Relaxed point defects in V2O5 (Pnma)

Each is one defect in a periodic cell, named by the atoms that it adds and removes. Nearby atoms may have rearranged, and its site needn't be the most stable one. Unless it was free, the lattice is the bulk crystal's, which may come from another functional.

Se in place of one V atom (O60SeV23, charge -1), loosely relaxed in r2SCAN+rVV10:
84
Lattice="0 0 9.849 9.8973 0 0 0 10.6659 0" pbc="T T T"
V 3.695 4.44 0.179
V 3.687 7.999 0.186
V 3.744 0.889 0.32
O 0.582 2.749 0.411
O 4.285 2.678 0.398
O 0.644 6.204 0.36
O 4.238 6.215 0.372
O 0.583 9.631 0.356
O 4.262 9.767 0.425
V 0.654 4.478 1.043
V 0.637 7.953 1.021
O 7.125 2.663 1.105
O 7.092 6.214 1.129
O 7.103 9.779 1.142
Se 0.838 0.937 1.202
O 2.397 4.442 1.414
O 2.387 7.955 1.405
O 2.567 0.971 1.693
O 4.957 0.889 2.46
O 4.864 4.448 2.493
O 9.819 4.468 2.474
O 4.853 7.994 2.494
O 9.798 7.97 2.454
O 0.076 0.964 2.62
O 7.353 4.441 3.447
O 7.346 7.997 3.436
O 7.395 0.901 3.459
O 2.154 6.213 3.825
V 5.684 0.891 3.884
O 2.164 2.701 3.886
V 5.643 4.445 3.886
V 5.639 7.999 3.883
O 2.157 9.769 3.852
O 5.597 2.666 4.506
O 5.586 6.223 4.511
O 9.202 6.226 4.529
O 5.602 9.781 4.504
O 9.211 9.78 4.539
O 9.201 2.679 4.581
V 8.673 0.894 4.726
V 8.646 4.453 4.703
V 8.651 8.005 4.679
V 1.243 6.226 5.137
V 1.245 2.68 5.19
V 1.247 9.777 5.165
O 0.698 0.892 5.348
O 0.692 4.455 5.318
O 0.698 7.999 5.293
O 4.308 0.89 5.354
O 4.307 4.44 5.383
O 4.309 8.007 5.38
O 7.753 0.874 6.033
V 4.245 2.659 5.995
O 7.735 4.47 6.014
V 4.241 6.223 5.993
O 7.754 8.002 6
V 4.249 9.786 5.993
O 2.537 2.643 6.445
O 2.524 6.229 6.402
O 2.538 9.8 6.423
O 0.014 6.214 7.336
O 5.008 2.642 7.396
O 0.061 2.741 7.359
O 4.988 6.224 7.402
O 0.064 9.684 7.352
O 5.004 9.802 7.399
O 7.449 2.754 8.362
O 7.42 6.194 8.364
O 7.448 9.671 8.4
O 2.845 4.42 8.677
O 2.855 8.022 8.674
V 9.189 2.644 8.765
V 9.153 6.203 8.754
V 9.211 9.769 8.769
O 2.704 0.882 8.952
O 9.144 0.876 9.177
O 9.189 4.463 9.422
O 9.153 7.925 9.41
O 5.651 0.886 9.484
O 5.637 4.447 9.482
O 5.635 7.989 9.495
V 6.213 2.67 9.643
V 6.188 6.219 9.661
V 6.214 9.764 9.664

Se in place of one V atom (O60SeV23, atomic moments summing to 0.9 μB), loosely relaxed in r2SCAN+rVV10:
84
Lattice="0 0 9.849 9.8973 0 0 0 10.6659 0" pbc="T T T"
V 3.738 0.89 0.242
V 3.708 4.447 0.195
V 3.707 7.998 0.195
O 0.657 2.704 0.384
O 4.269 2.676 0.391
O 0.642 6.222 0.429
O 4.257 6.222 0.38
O 0.655 9.739 0.386
O 4.268 9.768 0.391
Se 0.742 0.89 1.05
O 7.104 2.678 1.132
V 0.703 4.463 1.06
O 7.095 6.221 1.132
V 0.703 7.98 1.061
O 7.103 9.764 1.131
O 2.464 0.891 1.546
O 2.424 4.45 1.457
O 2.424 7.993 1.458
O 4.887 0.889 2.439
O 9.819 0.892 2.422
O 9.84 4.428 2.466
O 4.893 4.451 2.454
O 4.893 7.993 2.454
O 9.84 8.014 2.467
O 7.356 0.889 3.491
O 7.361 4.441 3.476
O 7.361 8.003 3.475
O 2.132 2.671 3.791
O 2.127 6.221 3.78
O 2.131 9.773 3.789
V 5.634 0.889 3.859
V 5.641 4.445 3.866
V 5.641 7.999 3.866
O 5.573 2.665 4.481
O 5.582 6.222 4.49
O 9.196 6.222 4.541
O 5.573 9.779 4.482
O 9.191 2.665 4.556
O 9.192 9.779 4.555
V 8.646 4.445 4.737
V 8.647 7.999 4.736
V 8.645 0.889 4.751
V 1.243 2.667 5.115
V 1.246 6.222 5.109
V 1.244 9.777 5.113
O 0.696 0.889 5.298
O 0.696 4.445 5.297
O 0.696 7.999 5.295
O 4.309 0.889 5.351
O 4.314 4.444 5.363
O 4.314 8 5.363
V 4.248 2.666 5.981
V 4.253 6.222 5.984
V 4.248 9.778 5.981
O 7.766 0.888 6.081
O 7.76 4.453 6.063
O 7.761 7.992 6.062
O 2.529 2.661 6.377
O 2.53 6.222 6.37
O 2.528 9.784 6.376
O 0.049 2.683 7.357
O 4.997 2.657 7.393
O 0.055 6.222 7.369
O 5.001 6.222 7.396
O 0.05 9.76 7.359
O 4.996 9.787 7.393
O 7.472 2.681 8.388
O 7.481 6.222 8.389
O 7.472 9.762 8.388
O 2.821 4.442 8.719
O 2.82 8.002 8.719
O 2.793 0.89 8.808
V 9.2 2.681 8.77
V 9.2 6.222 8.78
V 9.2 9.762 8.771
O 9.218 0.889 9.373
O 9.256 4.453 9.413
O 9.255 7.99 9.414
O 5.657 0.889 9.486
O 5.653 4.449 9.469
O 5.652 7.995 9.469
V 6.205 2.673 9.663
V 6.202 6.221 9.66
V 6.205 9.769 9.663

Se in place of one V atom (O60SeV23, charge +1), loosely relaxed in HSE06:
84
Lattice="0 0 9.849 9.8973 0 0 0 10.6659 0" pbc="T T T"
V 3.74 0.888 0.126
V 3.733 4.447 0.178
V 3.735 7.996 0.176
O 0.655 2.61 0.418
O 4.253 2.659 0.356
O 4.262 6.222 0.365
O 0.655 9.833 0.416
O 4.256 9.784 0.356
O 0.641 6.222 0.502
Se 0.612 0.888 1.002
V 0.744 4.451 1.078
V 0.743 7.994 1.076
O 7.039 9.788 1.15
O 7.037 2.659 1.151
O 7.04 6.219 1.168
O 2.284 0.887 1.301
O 2.442 4.412 1.436
O 2.442 8.032 1.432
O 9.694 0.887 2.351
O 9.879 4.406 2.446
O 9.881 8.038 2.446
O 4.834 0.886 2.47
O 4.924 4.457 2.472
O 4.925 7.99 2.474
O 7.315 0.886 3.565
O 7.364 4.445 3.556
O 7.364 8.002 3.558
O 2.047 2.645 3.719
O 2.062 6.22 3.725
O 2.051 9.803 3.721
V 5.591 0.888 3.863
V 5.64 4.447 3.877
V 5.64 7.998 3.879
O 5.533 2.667 4.462
O 5.561 6.222 4.483
O 5.533 9.777 4.466
O 9.17 2.664 4.595
O 9.19 6.222 4.585
O 9.173 9.78 4.593
V 8.624 0.888 4.792
V 8.648 4.445 4.801
V 8.65 7.999 4.801
V 1.226 2.66 5.056
V 1.24 6.222 5.062
V 1.228 9.786 5.057
O 0.682 0.889 5.276
O 0.698 4.443 5.267
O 0.701 8.001 5.267
O 4.324 0.889 5.355
O 4.332 4.448 5.355
O 4.333 7.996 5.359
V 4.248 2.672 5.954
V 4.26 6.221 5.965
V 4.249 9.772 5.956
O 7.813 0.886 6.134
O 7.82 4.454 6.135
O 7.824 7.993 6.136
O 2.527 2.668 6.288
O 2.536 6.219 6.295
O 2.527 9.778 6.29
O 4.987 2.673 7.348
O 0.051 2.68 7.414
O 4.996 6.219 7.36
O 0.051 9.767 7.412
O 4.988 9.774 7.35
O 0.084 6.219 7.459
O 7.503 2.621 8.445
O 7.504 9.828 8.445
O 7.53 6.218 8.474
O 2.935 0.887 8.638
O 2.86 4.451 8.724
O 2.865 7.994 8.72
V 9.199 2.72 8.79
V 9.236 6.221 8.839
V 9.2 9.725 8.79
O 9.34 4.433 9.438
O 9.339 8.011 9.435
O 5.644 0.89 9.478
O 9.351 0.89 9.45
O 5.669 4.442 9.488
O 5.672 8.002 9.489
V 6.187 2.669 9.684
V 6.206 6.221 9.69
V 6.188 9.777 9.684

Se in place of one V atom (O60SeV23, atomic moments summing to 0.9 μB), loosely relaxed in HSE06:
84
Lattice="0 0 9.849 9.8973 0 0 0 10.6659 0" pbc="T T T"
V 3.75 0.888 0.202
V 3.718 4.447 0.161
V 3.719 7.998 0.16
O 0.642 2.695 0.389
O 4.265 2.673 0.369
O 0.628 6.221 0.43
O 4.255 6.222 0.356
O 0.642 9.746 0.387
O 4.267 9.77 0.369
Se 0.75 0.888 1.01
V 0.706 4.46 1.04
V 0.706 7.983 1.038
O 7.048 2.677 1.171
O 7.043 6.219 1.171
O 7.05 9.769 1.169
O 2.426 4.451 1.396
O 2.427 7.995 1.395
O 2.458 0.887 1.479
O 9.836 0.887 2.374
O 9.855 4.434 2.425
O 9.856 8.011 2.423
O 4.903 0.885 2.481
O 4.908 4.455 2.499
O 4.908 7.994 2.502
O 7.353 0.887 3.546
O 7.361 4.446 3.538
O 7.362 8.002 3.539
O 2.075 6.22 3.746
O 2.075 2.672 3.751
O 2.078 9.776 3.751
V 5.635 0.889 3.88
V 5.643 4.446 3.89
V 5.644 7.999 3.893
O 5.557 2.665 4.482
O 5.568 6.222 4.497
O 5.558 9.78 4.487
O 9.185 2.667 4.581
O 9.192 6.222 4.569
O 9.188 9.778 4.579
V 8.653 0.888 4.776
V 8.653 4.445 4.774
V 8.656 7.999 4.773
V 1.232 2.667 5.075
V 1.237 6.222 5.074
V 1.234 9.779 5.074
O 0.697 0.89 5.27
O 4.319 0.889 5.347
O 0.698 4.445 5.272
O 0.701 7.999 5.27
O 4.326 4.444 5.361
O 4.328 8.001 5.366
V 4.242 2.666 5.957
V 4.25 6.221 5.965
V 4.243 9.78 5.96
O 7.821 0.886 6.107
O 7.813 4.454 6.1
O 7.818 7.993 6.101
O 2.524 2.661 6.313
O 2.529 6.22 6.31
O 2.525 9.786 6.314
O 4.98 2.657 7.347
O 0.032 2.68 7.403
O 0.041 6.218 7.415
O 4.986 6.218 7.356
O 0.033 9.766 7.402
O 4.98 9.792 7.351
O 7.469 2.679 8.448
O 7.47 9.765 8.447
O 7.481 6.219 8.452
O 2.877 4.443 8.684
O 2.879 8.003 8.683
O 2.85 0.887 8.766
V 9.193 2.678 8.793
V 9.198 6.221 8.805
V 9.194 9.765 8.792
O 9.233 0.888 9.375
O 9.273 4.45 9.417
O 9.274 7.992 9.413
O 5.661 0.889 9.51
O 5.657 4.448 9.498
O 5.659 7.995 9.499
V 6.199 2.672 9.7
V 6.196 6.221 9.698
V 6.201 9.771 9.699

Se in place of one V atom (O60SeV23, charge -1), loosely relaxed in HSE06:
84
Lattice="0 0 9.849 9.8973 0 0 0 10.6659 0" pbc="T T T"
V 3.697 4.442 0.146
V 3.69 8 0.154
V 3.751 0.889 0.282
O 0.571 9.626 0.349
O 0.573 2.747 0.41
O 4.277 2.679 0.375
O 0.625 6.203 0.357
O 4.229 6.215 0.351
O 4.257 9.769 0.404
V 0.652 4.476 1.024
V 0.634 7.956 1
O 7.071 2.664 1.148
Se 0.859 0.943 1.153
O 7.035 6.212 1.168
O 7.053 9.78 1.18
O 2.386 7.959 1.347
O 2.395 4.445 1.356
O 2.571 0.979 1.637
O 9.833 4.477 2.434
O 9.811 7.971 2.412
O 4.972 0.886 2.5
O 4.88 4.451 2.536
O 4.87 7.995 2.541
O 0.106 0.971 2.561
O 7.396 0.897 3.52
O 7.356 4.445 3.513
O 7.352 7.998 3.506
O 2.111 2.702 3.839
O 2.101 6.212 3.784
O 2.108 9.775 3.807
V 5.687 0.89 3.901
V 5.646 4.446 3.908
V 5.644 8 3.909
O 5.583 2.665 4.507
O 5.572 6.223 4.518
O 5.589 9.782 4.51
O 9.198 2.678 4.603
O 9.199 6.225 4.554
O 9.211 9.779 4.561
V 8.654 4.452 4.747
V 8.664 8.005 4.725
V 8.688 0.892 4.756
V 1.237 2.68 5.144
V 1.237 6.225 5.096
V 1.242 9.778 5.118
O 0.707 0.892 5.32
O 0.697 4.455 5.294
O 0.708 7.999 5.267
O 4.325 0.891 5.35
O 4.322 4.44 5.38
O 4.326 8.007 5.383
V 4.243 2.66 5.973
V 4.237 6.222 5.976
O 7.812 8 6.044
V 4.248 9.788 5.973
O 7.816 0.872 6.065
O 7.788 4.471 6.056
O 2.521 6.226 6.34
O 2.535 2.649 6.377
O 2.537 9.799 6.355
O 4.994 2.643 7.354
O 0.046 2.735 7.401
O 4.972 6.221 7.363
O 9.891 6.207 7.38
O 0.051 9.681 7.392
O 4.99 9.807 7.359
O 7.443 2.747 8.426
O 7.412 6.189 8.429
O 7.441 9.673 8.463
O 2.894 4.425 8.644
O 2.907 8.02 8.642
V 9.185 2.634 8.785
V 9.144 6.199 8.775
V 9.208 9.773 8.787
O 2.766 0.88 8.903
O 9.144 0.874 9.176
O 9.199 4.458 9.426
O 9.161 7.922 9.409
O 5.653 0.886 9.51
O 5.634 4.447 9.514
O 5.632 7.989 9.528
V 6.206 2.671 9.683
V 6.174 6.218 9.701
V 6.208 9.765 9.703

S in place of one V atom (O60SV23, charge +1), loosely relaxed in r2SCAN+rVV10:
84
Lattice="0 0 9.849 9.8973 0 0 0 10.6659 0" pbc="T T T"
S 3.419 0.859 0.124
O 4.24 2.112 0.303
V 3.675 4.532 0.295
V 3.686 8.124 0.28
O 4.254 10.24 0.331
O 0.625 2.646 0.409
O 4.018 6.29 0.429
O 0.6 9.792 0.421
O 0.732 6.226 0.504
O 7.154 9.902 0.919
V 0.611 0.887 0.973
O 7.064 2.536 0.961
V 0.719 4.426 1.092
V 0.7 8.006 1.088
O 6.806 6.229 1.239
O 2.462 0.858 1.317
O 2.42 4.233 1.545
O 2.418 8.236 1.524
O 9.874 0.895 2.424
O 4.857 4.322 2.434
O 4.865 8.165 2.438
O 9.816 4.404 2.47
O 9.81 8.034 2.473
O 4.876 0.891 2.66
O 7.415 0.896 3.533
O 7.342 4.42 3.457
O 7.346 8.037 3.455
O 2.162 6.231 3.72
O 2.09 2.588 3.782
V 5.623 4.434 3.846
V 5.629 8.033 3.848
O 2.072 9.859 3.766
V 5.7 0.901 4.008
O 5.526 6.232 4.399
O 9.227 6.225 4.457
O 5.623 2.699 4.586
O 9.185 2.67 4.604
O 5.636 9.767 4.594
O 9.177 9.784 4.616
V 8.65 4.462 4.705
V 8.649 7.987 4.709
V 8.637 0.896 4.835
V 1.266 6.228 5.04
V 1.242 2.664 5.127
V 1.24 9.789 5.121
O 0.715 4.46 5.255
O 0.709 7.994 5.257
O 0.68 0.894 5.377
O 4.312 4.464 5.353
O 4.317 8 5.35
O 4.408 0.9 5.53
V 4.28 2.704 6.043
O 7.783 4.55 6.037
V 4.247 6.233 5.974
O 7.774 7.889 6.035
V 4.288 9.761 6.038
O 7.72 0.904 6.145
O 2.522 6.234 6.34
O 2.56 9.756 6.348
O 2.555 2.698 6.368
O 0.126 2.737 7.384
O 4.977 6.233 7.408
O 9.888 6.222 7.415
O 0.156 9.714 7.396
O 4.99 2.803 7.48
O 4.992 9.659 7.478
O 7.563 9.489 8.229
O 7.544 2.967 8.282
O 7.436 6.212 8.567
O 2.697 0.82 8.744
V 9.216 2.704 8.757
O 2.786 4.386 8.829
O 2.797 8.197 8.812
V 9.219 9.747 8.753
V 9.214 6.221 8.857
O 6.11 0.883 8.964
O 9.193 0.893 9.335
V 6.233 2.584 9.446
V 6.28 9.853 9.429
O 9.311 4.47 9.466
O 9.297 7.974 9.463
O 5.47 4.386 9.597
O 5.517 8.075 9.573
V 6.069 6.235 9.683

S in place of one V atom (O60SV23, charge -1), loosely relaxed in r2SCAN+rVV10:
84
Lattice="0 0 9.849 9.8973 0 0 0 10.6659 0" pbc="T T T"
V 3.722 0.877 0.248
V 3.703 4.428 0.172
V 3.685 7.988 0.193
O 0.662 9.585 0.24
O 4.287 2.666 0.354
O 0.635 6.172 0.423
O 4.245 6.194 0.38
O 0.644 2.623 0.462
O 4.214 9.774 0.451
V 0.63 7.983 1
O 7.11 2.63 1.08
V 0.684 4.459 1.078
O 7.092 6.193 1.146
O 7.051 9.81 1.183
S 0.86 1.151 1.267
O 2.415 4.378 1.432
O 2.384 7.903 1.394
O 2.426 1.185 1.544
O 9.783 8.062 2.432
O 4.904 0.902 2.454
O 0.209 1.271 2.549
O 4.881 4.445 2.477
O 9.851 4.408 2.507
O 4.84 7.979 2.48
O 7.362 4.422 3.447
O 7.341 8.003 3.408
O 7.385 0.926 3.489
O 2.161 6.182 3.788
O 2.133 9.848 3.803
V 5.656 0.898 3.866
O 2.177 2.707 3.948
V 5.649 4.444 3.876
V 5.638 7.997 3.862
O 5.58 2.669 4.493
O 5.593 6.222 4.498
O 9.212 6.235 4.485
O 5.59 9.784 4.478
O 9.208 9.812 4.505
V 8.665 8.02 4.631
O 9.171 2.687 4.656
V 8.64 4.47 4.717
V 8.646 0.903 4.776
V 1.25 6.233 5.097
V 1.245 9.801 5.129
V 1.236 2.693 5.238
O 0.713 8.011 5.225
O 0.686 4.472 5.327
O 0.682 0.902 5.368
O 4.313 0.893 5.351
O 4.305 4.445 5.373
O 4.318 8.005 5.361
V 4.24 2.665 5.99
O 7.715 4.538 6.015
V 4.244 6.225 5.981
O 7.785 8.004 5.962
V 4.26 9.781 5.978
O 7.736 0.833 6.085
O 2.521 6.248 6.371
O 2.545 9.786 6.379
O 2.544 2.653 6.482
O 0.091 9.623 7.313
O 0.075 2.741 7.35
O 5.032 2.653 7.376
O 0.021 6.182 7.385
O 4.985 6.228 7.393
O 5.016 9.784 7.384
O 7.467 2.75 8.342
O 7.433 6.118 8.392
O 7.475 9.639 8.46
O 2.827 4.435 8.686
O 2.881 8 8.665
O 2.786 0.855 8.811
V 9.196 2.587 8.751
V 9.162 6.151 8.801
V 9.284 9.733 8.755
O 9.156 0.846 9.1
O 9.132 7.878 9.422
O 5.626 0.873 9.451
O 5.635 4.435 9.478
O 9.258 4.378 9.467
O 5.636 7.98 9.519
V 6.21 2.656 9.609
V 6.19 6.21 9.676
V 6.222 9.76 9.669

S in place of one V atom (O60SV23, atomic moments summing to 1 μB), loosely relaxed in r2SCAN+rVV10:
84
Lattice="0 0 9.849 9.8973 0 0 0 10.6659 0" pbc="T T T"
S 3.402 0.878 0.137
V 3.671 4.503 0.247
V 3.659 8.111 0.217
O 4.227 2.122 0.311
O 4.226 10.274 0.329
O 0.623 2.647 0.407
O 4.026 6.257 0.39
O 0.6 9.813 0.428
O 0.676 6.213 0.518
V 0.599 0.893 0.973
O 7.067 2.531 0.975
O 7.115 9.908 0.959
V 0.691 4.435 1.104
V 0.673 8.019 1.127
O 2.461 0.886 1.325
O 6.791 6.229 1.264
O 2.398 4.318 1.518
O 2.373 8.127 1.5
O 9.867 0.902 2.434
O 4.851 4.298 2.442
O 4.849 8.169 2.445
O 9.811 4.382 2.505
O 9.802 8.056 2.537
O 4.889 0.894 2.649
O 7.339 4.415 3.434
O 7.335 8.037 3.431
O 7.417 0.895 3.522
O 2.102 2.603 3.798
V 5.623 4.428 3.842
O 2.175 6.226 3.765
V 5.622 8.031 3.843
O 2.083 9.847 3.781
V 5.707 0.897 4.003
O 5.521 6.227 4.39
O 9.231 6.223 4.457
O 5.632 2.693 4.585
O 9.19 2.667 4.601
O 5.638 9.767 4.588
O 9.183 9.788 4.611
V 8.654 4.46 4.672
V 8.655 7.99 4.666
V 8.644 0.895 4.821
V 1.245 2.668 5.139
V 1.263 6.227 5.073
V 1.24 9.785 5.131
O 0.712 4.457 5.27
O 4.303 4.455 5.345
O 0.709 7.994 5.274
O 4.306 8 5.347
O 0.684 0.894 5.372
O 4.4 0.897 5.512
V 4.281 2.698 6.036
O 7.777 4.542 6.001
V 4.239 6.228 5.963
O 7.774 7.901 5.993
V 4.285 9.759 6.033
O 7.719 0.901 6.126
O 2.557 2.686 6.377
O 2.523 6.225 6.368
O 2.559 9.77 6.358
O 0.132 2.737 7.373
O 4.997 6.225 7.377
O 9.891 6.223 7.426
O 0.156 9.715 7.389
O 5.001 2.789 7.465
O 4.999 9.669 7.465
O 7.551 2.938 8.28
O 7.565 9.516 8.257
O 7.432 6.211 8.586
O 2.762 8.165 8.748
O 2.682 0.859 8.759
V 9.224 2.706 8.752
O 2.774 4.365 8.782
V 9.231 9.744 8.757
V 9.21 6.225 8.87
O 6.095 0.883 8.987
O 9.186 0.897 9.335
V 6.238 2.586 9.458
O 9.292 4.46 9.459
O 9.292 7.983 9.458
V 6.266 9.845 9.453
O 5.498 4.37 9.582
O 5.541 8.074 9.555
V 6.053 6.238 9.705

S in place of one V atom (O60SV23, charge +1), loosely relaxed in HSE06:
84
Lattice="0 0 9.849 9.8973 0 0 0 10.6659 0" pbc="T T T"
S 3.411 0.851 0.105
V 3.669 4.557 0.222
V 3.682 8.125 0.213
O 4.224 2.077 0.296
O 4.236 10.257 0.312
O 0.617 2.646 0.415
O 4.031 6.301 0.368
O 0.591 9.793 0.424
O 0.722 6.227 0.499
V 0.609 0.888 0.951
O 6.998 2.503 1.005
O 7.097 9.928 0.965
V 0.722 4.43 1.074
V 0.704 8.005 1.069
O 2.459 0.847 1.267
O 6.767 6.23 1.26
O 2.432 8.224 1.448
O 2.434 4.262 1.467
O 9.861 0.892 2.371
O 9.841 4.408 2.437
O 9.833 8.027 2.436
O 4.883 4.328 2.483
O 4.893 8.165 2.488
O 4.905 0.88 2.67
O 7.347 4.431 3.525
O 7.353 8.027 3.524
O 7.412 0.894 3.59
O 2.032 2.596 3.741
O 2.108 6.229 3.681
O 2.015 9.857 3.73
V 5.629 4.434 3.875
V 5.636 8.033 3.879
V 5.696 0.898 4.016
O 5.515 6.231 4.412
O 9.224 6.225 4.483
O 5.611 2.691 4.588
O 9.185 2.67 4.628
O 5.627 9.771 4.6
O 9.179 9.783 4.636
V 8.661 4.461 4.748
V 8.661 7.988 4.752
V 8.645 0.895 4.865
V 1.259 6.227 5.004
V 1.235 2.664 5.089
V 1.232 9.79 5.086
O 0.719 4.46 5.234
O 0.715 7.993 5.234
O 0.684 0.894 5.349
O 4.326 4.46 5.357
O 4.331 8.003 5.355
O 4.416 0.898 5.516
V 4.279 2.698 6.025
V 4.243 6.232 5.951
V 4.286 9.765 6.022
O 7.84 4.545 6.081
O 7.835 7.896 6.081
O 7.786 0.9 6.185
O 2.555 2.69 6.302
O 2.522 6.234 6.281
O 2.56 9.766 6.286
O 0.11 2.74 7.423
O 4.97 2.792 7.446
O 4.962 6.231 7.361
O 0.147 9.709 7.429
O 4.977 9.666 7.442
O 9.874 6.22 7.472
O 7.572 9.505 8.296
O 7.546 2.948 8.356
O 7.429 6.212 8.631
O 2.714 0.818 8.728
O 2.834 8.193 8.749
V 9.219 2.704 8.779
O 2.82 4.416 8.759
V 9.229 9.746 8.769
V 9.205 6.22 8.888
O 6.115 0.88 9
O 9.204 0.892 9.346
V 6.222 2.566 9.49
O 9.322 4.471 9.477
O 9.311 7.974 9.471
V 6.281 9.865 9.471
O 5.464 4.376 9.609
O 5.518 8.088 9.586
V 6.059 6.238 9.718

S in place of one V atom (O60SV23, atomic moments summing to 1 μB), loosely relaxed in HSE06:
84
Lattice="0 0 9.849 9.8973 0 0 0 10.6659 0" pbc="T T T"
S 3.4 0.885 0.119
V 3.647 8.178 0.136
V 3.679 4.556 0.187
O 4.22 2.111 0.303
O 4.056 6.259 0.336
O 4.211 10.299 0.312
O 0.613 2.644 0.399
O 0.582 9.813 0.442
O 0.646 6.197 0.515
V 0.602 0.891 0.955
O 7.007 2.488 1.019
O 7.066 9.914 0.999
V 0.716 4.432 1.072
V 0.69 8.01 1.123
O 2.454 0.886 1.288
O 6.75 6.232 1.283
O 2.425 4.269 1.438
O 2.325 8.122 1.493
O 9.854 0.909 2.38
O 4.882 4.306 2.494
O 9.854 4.382 2.453
O 9.802 8.035 2.501
O 4.869 8.176 2.496
O 4.909 0.886 2.671
O 7.351 4.428 3.51
O 7.338 8.029 3.504
O 7.414 0.892 3.581
O 2.135 6.212 3.722
O 2.035 9.855 3.744
O 2.044 2.61 3.758
V 5.635 4.43 3.876
V 5.626 8.033 3.875
V 5.702 0.896 4.015
O 5.508 6.229 4.404
O 9.232 6.22 4.48
O 5.625 2.687 4.592
O 9.188 2.668 4.62
O 5.628 9.772 4.598
O 9.189 9.788 4.621
V 8.667 4.461 4.73
V 8.675 7.99 4.703
V 8.655 0.894 4.85
V 1.263 6.225 5.028
V 1.235 2.667 5.1
V 1.236 9.787 5.091
O 0.718 4.457 5.248
O 0.727 7.993 5.24
O 0.688 0.895 5.342
O 4.321 4.453 5.348
O 4.319 8.004 5.352
O 4.405 0.897 5.498
V 4.236 6.228 5.942
V 4.276 2.694 6.017
O 7.85 7.909 6.036
V 4.28 9.765 6.016
O 7.833 4.539 6.056
O 7.789 0.896 6.166
O 2.555 2.683 6.311
O 2.522 6.223 6.305
O 2.558 9.786 6.295
O 4.983 6.221 7.334
O 0.106 2.734 7.407
O 4.975 2.776 7.43
O 0.143 9.716 7.418
O 4.979 9.68 7.429
O 9.869 6.21 7.475
O 7.578 9.537 8.316
O 7.543 2.921 8.351
O 7.425 6.195 8.64
O 2.686 0.872 8.747
O 2.831 4.41 8.719
O 2.747 8.203 8.692
V 9.217 2.7 8.77
V 9.244 9.736 8.774
V 9.197 6.22 8.896
O 6.097 0.873 9.01
O 9.201 0.892 9.345
V 6.224 2.551 9.505
O 9.304 4.449 9.469
O 9.316 7.978 9.451
V 6.272 9.841 9.493
O 5.484 4.351 9.602
O 5.559 8.08 9.554
V 6.045 6.245 9.735

S in place of one V atom (O60SV23, charge -1), loosely relaxed in HSE06:
84
Lattice="0 0 9.849 9.8973 0 0 0 10.6659 0" pbc="T T T"
S 3.361 0.57 0.112
V 3.808 4.465 0.118
V 3.687 7.953 0.135
O 4.144 9.842 0.332
O 0.68 2.634 0.421
O 4.395 2.851 0.376
O 0.635 6.23 0.44
O 4.279 6.276 0.428
O 0.475 9.755 0.485
V 0.628 0.889 0.996
V 0.753 4.438 1.031
V 0.67 7.991 1.048
O 6.991 2.703 1.226
O 7.068 6.341 1.164
O 7.004 9.851 1.156
O 2.386 0.565 1.346
O 2.438 4.491 1.355
O 2.391 8.071 1.372
O 9.854 0.928 2.417
O 0.015 4.424 2.43
O 9.848 7.962 2.456
O 4.898 8.061 2.527
O 4.901 0.912 2.572
O 4.907 4.484 2.551
O 7.388 0.9 3.538
O 7.382 4.468 3.519
O 7.369 8.021 3.519
O 2.08 2.651 3.766
O 2.101 6.227 3.757
O 2.072 9.792 3.759
V 5.668 0.913 3.934
V 5.671 4.468 3.922
V 5.656 8.032 3.905
O 5.606 2.69 4.54
O 5.592 6.25 4.511
O 5.607 9.796 4.541
O 9.197 2.67 4.581
O 9.212 6.224 4.551
O 9.197 9.784 4.571
V 8.672 8 4.742
V 8.658 0.894 4.781
V 8.674 4.451 4.753
V 1.245 2.667 5.098
V 1.252 6.226 5.078
V 1.237 9.782 5.088
O 0.701 0.892 5.284
O 0.717 4.449 5.268
O 0.71 8.002 5.266
O 4.339 0.907 5.393
O 4.35 4.466 5.394
O 4.324 8.024 5.359
V 4.266 2.687 5.992
V 4.262 6.251 5.969
V 4.256 9.798 5.981
O 7.803 0.888 6.1
O 7.819 4.472 6.07
O 7.826 7.989 6.065
O 2.541 2.67 6.325
O 2.541 6.237 6.313
O 2.537 9.777 6.31
O 0.028 2.658 7.375
O 4.994 2.674 7.385
O 0.065 6.211 7.389
O 5.003 6.29 7.355
O 0.042 9.766 7.403
O 4.973 9.796 7.383
O 7.526 6.306 8.443
O 7.496 9.672 8.424
O 7.531 2.805 8.458
O 2.996 4.454 8.613
O 2.854 7.923 8.653
O 2.504 0.44 8.801
V 9.195 2.674 8.78
V 9.232 6.206 8.79
V 9.182 9.753 8.79
O 5.921 0.936 9.372
O 9.216 0.884 9.413
O 9.346 4.449 9.402
O 5.749 4.588 9.43
O 9.314 7.975 9.387
O 5.585 8.082 9.489
V 6.158 2.697 9.741
V 6.22 6.321 9.688
V 6.19 9.895 9.659
